AgAuInBSe4 (I-4)

AgAuInBSe4 was derived from Ag2InBSe4 (I-4; itself a constructed crystal) by replacing 50% of the Ag by Au in an ordered pattern.

How was it computed?
Structure relaxed by r2SCAN in the program VASP. Also run on that structure: the hybrid HSE06 (VASP). Relaxed separately: PBEsol (VASP) and the machine-learned potential PET-OMat-S.

Computing times, on virtual CPUs of a shared Intel Xeon server
Method | k-points | One run
r2SCAN (VASP) | 10×10×10 | not given
r2SCAN (GPAW) | 10×10×10 | 9.2 min on 8 CPUs
PBEsol (VASP) | 10×10×10 | not given
LAK (VASP) | 10×10×10 | not given
SCAN+rVV10 (VASP) | 10×10×10 | not given
HSE06 (VASP) | 5×5×5 | not given
PET-OMat-S | n/a | under 1 s on 1 CPU
One run is the wall time to compute the 8-atom cell from scratch, at fixed geometry with those k-points, plus any analysis of its bands, orbitals and charges, which differs between methods.

A machine-learned potential finds that this structure, once disturbed, distorts and gains at least 12 meV per atom.

What does the calculation predict?
Band gap (eV): r2SCAN gives 0.45, HSE06 gives 1.06, PBEsol gives 0.03
Formation energy (eV/atom): r2SCAN gives −0.252, PBEsol gives −0.153, PET-OMat-S gives −0.184
Volume per atom (Å³): r2SCAN gives 23.27, PBEsol gives 22.73, PET-OMat-S gives 23.98

In r2SCAN the gap is indirect; the valence edge is mainly Se p and Ag d.

What is known of its stability?
At 0 K, PET-OMat-S finds a vibration that is very soft or unstable.

Where are the atoms?
The crystal is tetragonal (I-4). Its primitive cell in JSON:
{"lattice_angstrom": [[-2.9496, 2.9496, 5.3494], [2.9496, -2.9496, 5.3494], [2.9496, 2.9496, -5.3494]], "species": ["B", "Se", "Se", "Se", "Se", "Au", "Ag", "In"], "fractional": [[0.75, 0.25, 0.5], [0.6515, 0.1477, 0.0845], [0.8523, 0.9368, 0.5038], [0.0632, 0.567, 0.9155], [0.433, 0.3485, 0.4962], [0.0, 0.0, 0.0], [0.25, 0.75, 0.5], [0.5, 0.5, 0.0]]}